Relaxed structures from a DFT study of the etch step (*Ge)3GeH + HBr(g) → (*Ge)3GeBr + H2(g) (HBr replacing H) on Ge(111), with one H on each top Ge atom

They can include metastable forms, forms that only their symmetry keeps from distorting, and reference structures, such as a clean host or a free molecule. Many lattices were held, and may come from another functional. Learned potentials proposed many of the starting structures, and made any amorphous part.

A slab (1 Br, 54 Ge and 19 H atoms), relaxed in r2SCAN+rVV10 with the first 27 atoms held:
74
Lattice="11.9997 0 0 -5.9999 10.3921 0 0 0 27.5" pbc="T T F"
H 0 0 6
H 4 0 6
H 8 0 6
H -2 3.464 6
H 2 3.464 6
H 6 3.464 6
H -4 6.928 6
H 0 6.928 6
H 4 6.928 6
Ge 0 0 7.541
Ge 4 0 7.541
Ge 8 0 7.541
Ge -2 3.464 7.541
Ge 2 3.464 7.541
Ge 6 3.464 7.541
Ge -4 6.928 7.541
Ge 0 6.928 7.541
Ge 4 6.928 7.541
Ge 0 2.309 8.358
Ge 4 2.309 8.358
Ge 8 2.309 8.358
Ge -2 5.773 8.358
Ge 2 5.773 8.358
Ge 6 5.773 8.358
Ge -4 9.237 8.358
Ge 0 9.237 8.358
Ge 4 9.237 8.358
Ge -0.003 2.297 10.795
Ge 3.993 2.293 10.796
Ge 7.997 2.297 10.796
Ge -2.006 5.759 10.796
Ge 1.995 5.76 10.795
Ge 5.996 5.758 10.797
Ge -4.004 9.223 10.796
Ge -0.006 9.225 10.792
Ge 3.998 9.225 10.796
Ge 1.994 1.139 11.619
Ge 5.997 1.14 11.609
Ge 9.998 1.141 11.615
Ge -0.004 4.605 11.615
Ge 3.995 4.603 11.614
Ge 7.996 4.603 11.623
Ge -2.002 8.067 11.611
Ge 1.996 8.07 11.605
Ge 5.997 8.066 11.615
Ge 5.996 1.145 14.05
Ge 1.987 8.082 14.046
Ge 1.996 1.146 14.064
Ge 9.998 1.147 14.059
Ge -0.007 4.61 14.058
Ge 3.993 4.6 14.059
Ge 7.992 4.607 14.068
Ge -2.007 8.075 14.051
Ge 6.006 8.076 14.06
Ge -0.006 6.921 14.839
Ge 3.992 6.922 14.801
Ge -1.999 10.382 14.842
Ge 1.999 10.387 14.842
Ge 5.994 3.448 14.852
Ge 1.991 3.456 14.853
Ge 9.995 3.455 14.852
Ge 8.003 6.916 14.851
Ge 5.997 10.384 14.852
H 5.991 3.433 16.399
H 1.999 3.46 16.403
H 10.004 3.452 16.401
H -3.982 6.931 16.398
H 0.004 6.926 16.389
H 3.966 6.942 16.358
H -1.991 10.379 16.391
H 1.999 10.379 16.392
H 5.998 10.378 16.402
H 5.017 6.38 17.553
Br 5.836 5.914 18.637

A slab (1 Br, 54 Ge and 19 H atoms), relaxed in r2SCAN+rVV10 with the first 27 atoms held:
74
Lattice="11.9997 0 0 -5.9999 10.3921 0 0 0 27.5" pbc="T T F"
H 0 0 6
H 4 0 6
H 8 0 6
H -2 3.464 6
H 2 3.464 6
H 6 3.464 6
H -4 6.928 6
H 0 6.928 6
H 4 6.928 6
Ge 0 0 7.541
Ge 4 0 7.541
Ge 8 0 7.541
Ge -2 3.464 7.541
Ge 2 3.464 7.541
Ge 6 3.464 7.541
Ge -4 6.928 7.541
Ge 0 6.928 7.541
Ge 4 6.928 7.541
Ge 0 2.309 8.358
Ge 4 2.309 8.358
Ge 8 2.309 8.358
Ge -2 5.773 8.358
Ge 2 5.773 8.358
Ge 6 5.773 8.358
Ge -4 9.237 8.358
Ge 0 9.237 8.358
Ge 4 9.237 8.358
Ge 0.006 2.309 10.795
Ge 4.003 2.304 10.794
Ge 8.005 2.311 10.796
Ge -1.996 5.773 10.796
Ge 2.004 5.773 10.795
Ge 6.008 5.772 10.796
Ge -3.992 9.239 10.794
Ge 0.002 9.239 10.793
Ge 4.004 9.241 10.794
Ge 2.004 1.153 11.622
Ge 6.007 1.155 11.615
Ge 10.006 1.156 11.614
Ge 0.005 4.617 11.614
Ge 4.006 4.614 11.606
Ge 8.006 4.618 11.624
Ge -1.994 8.081 11.614
Ge 2.005 8.084 11.608
Ge 6.007 8.084 11.605
Ge 2.009 1.153 14.068
Ge 6.011 1.155 14.058
Ge 10.01 1.155 14.057
Ge 0.011 4.618 14.057
Ge 4.01 4.592 14.053
Ge 8.009 4.617 14.069
Ge -1.988 8.083 14.058
Ge 1.987 8.098 14.054
Ge 6.029 8.095 14.052
Ge -1.987 3.463 14.85
Ge 4.008 6.927 14.761
Ge 0.008 0.003 14.858
Ge 8.013 0.008 14.857
Ge 2.006 3.462 14.857
Ge 6.014 3.46 14.86
Ge -3.985 6.927 14.851
Ge 0.007 6.922 14.854
Ge -1.986 10.391 14.85
H 8.018 0.009 16.403
H -1.979 3.457 16.399
H 2.014 3.463 16.405
H 6.006 3.451 16.407
H -3.983 6.936 16.4
H 0.007 6.916 16.4
H -5.99 10.387 16.406
H -1.978 10.387 16.4
Br 4.001 6.928 17.119
H 0.953 8.67 18.442
H 0.307 9.04 18.439

A slab (1 Br, 54 Ge and 19 H atoms), relaxed in r2SCAN+rVV10 with the first 27 atoms held:
74
Lattice="11.9997 0 0 -5.9999 10.3921 0 0 0 27.5" pbc="T T F"
H 0 0 6
H 4 0 6
H 8 0 6
H -2 3.464 6
H 2 3.464 6
H 6 3.464 6
H -4 6.928 6
H 0 6.928 6
H 4 6.928 6
Ge 0 0 7.541
Ge 4 0 7.541
Ge 8 0 7.541
Ge -2 3.464 7.541
Ge 2 3.464 7.541
Ge 6 3.464 7.541
Ge -4 6.928 7.541
Ge 0 6.928 7.541
Ge 4 6.928 7.541
Ge 0 2.309 8.358
Ge 4 2.309 8.358
Ge 8 2.309 8.358
Ge -2 5.773 8.358
Ge 2 5.773 8.358
Ge 6 5.773 8.358
Ge -4 9.237 8.358
Ge 0 9.237 8.358
Ge 4 9.237 8.358
Ge -0.004 2.306 10.796
Ge 3.997 2.302 10.795
Ge 7.996 2.302 10.795
Ge -2.002 5.766 10.796
Ge 1.994 5.766 10.797
Ge 5.996 5.763 10.794
Ge -4.007 9.23 10.791
Ge -0.006 9.233 10.795
Ge 3.992 9.232 10.795
Ge 1.996 1.146 11.609
Ge 5.997 1.148 11.618
Ge 9.997 1.148 11.614
Ge -0.004 4.612 11.623
Ge 3.995 4.61 11.613
Ge 7.998 4.61 11.613
Ge -2.006 8.075 11.609
Ge 1.994 8.075 11.614
Ge 5.994 8.073 11.602
Ge 1.993 1.142 14.049
Ge -2.008 8.071 14.05
Ge 6.005 8.075 14.042
Ge 5.991 1.142 14.062
Ge 9.991 1.141 14.058
Ge -0.009 4.607 14.069
Ge 3.988 4.596 14.058
Ge 7.993 4.603 14.056
Ge 1.981 8.072 14.059
Ge 9.992 3.449 14.85
Ge 5.994 3.452 14.849
Ge 4 6.919 14.8
Ge 7.997 6.912 14.838
Ge -2.01 10.378 14.842
Ge 1.993 10.38 14.849
Ge 5.996 10.379 14.837
Ge 1.989 3.444 14.852
Ge -0.015 6.916 14.852
H 2.003 3.426 16.399
H 9.99 3.446 16.399
H 5.997 3.455 16.399
H -0.02 6.93 16.399
H 4.041 6.938 16.355
H 7.994 6.92 16.387
H -2.01 10.374 16.392
H 2 10.375 16.398
H 6.004 10.37 16.387
H 2.988 6.284 17.568
Br 2.162 5.794 18.633

A slab (1 Br, 54 Ge and 17 H atoms), relaxed in r2SCAN+rVV10 with the first 27 atoms held:
72
Lattice="11.9997 0 0 -5.9999 10.3921 0 0 0 27.5" pbc="T T F"
H 0 0 6
H 4 0 6
H 8 0 6
H -2 3.464 6
H 2 3.464 6
H 6 3.464 6
H -4 6.928 6
H 0 6.928 6
H 4 6.928 6
Ge 0 0 7.541
Ge 4 0 7.541
Ge 8 0 7.541
Ge -2 3.464 7.541
Ge 2 3.464 7.541
Ge 6 3.464 7.541
Ge -4 6.928 7.541
Ge 0 6.928 7.541
Ge 4 6.928 7.541
Ge 0 2.309 8.358
Ge 4 2.309 8.358
Ge 8 2.309 8.358
Ge -2 5.773 8.358
Ge 2 5.773 8.358
Ge 6 5.773 8.358
Ge -4 9.237 8.358
Ge 0 9.237 8.358
Ge 4 9.237 8.358
Ge 0.001 2.311 10.797
Ge 3.999 2.307 10.794
Ge 7.999 2.308 10.795
Ge -1.999 5.773 10.795
Ge 1.999 5.775 10.795
Ge 6.003 5.771 10.795
Ge -3.997 9.243 10.794
Ge -0.002 9.239 10.793
Ge 4.002 9.237 10.795
Ge 2.001 1.158 11.623
Ge 6.001 1.154 11.616
Ge 10.001 1.153 11.614
Ge 0.002 4.619 11.617
Ge 4.001 4.617 11.607
Ge 8.003 4.616 11.614
Ge -1.999 8.082 11.614
Ge 2 8.084 11.608
Ge 6.006 8.081 11.608
Ge 2.003 1.157 14.067
Ge 6.003 1.151 14.059
Ge 10.002 1.151 14.057
Ge 0.003 4.618 14.061
Ge 4.005 4.593 14.053
Ge 8.004 4.616 14.057
Ge -1.995 8.082 14.057
Ge 1.983 8.092 14.054
Ge 6.032 8.096 14.054
Ge -1.995 3.46 14.846
Ge 4.01 6.927 14.761
Ge -1.995 10.389 14.849
Ge 0.002 0.005 14.855
Ge 8.005 0.001 14.855
Ge 2 3.464 14.859
Ge 6.011 3.458 14.851
Ge -3.986 6.92 14.854
Ge 0 6.924 14.856
H -1.994 3.459 16.395
H 2.008 3.464 16.406
H 6.008 3.455 16.399
H -3.984 6.924 16.401
H 0.001 6.931 16.403
H -5.995 10.39 16.402
H -1.989 10.384 16.398
H 2.004 10.39 16.403
Br 4.008 6.923 17.117
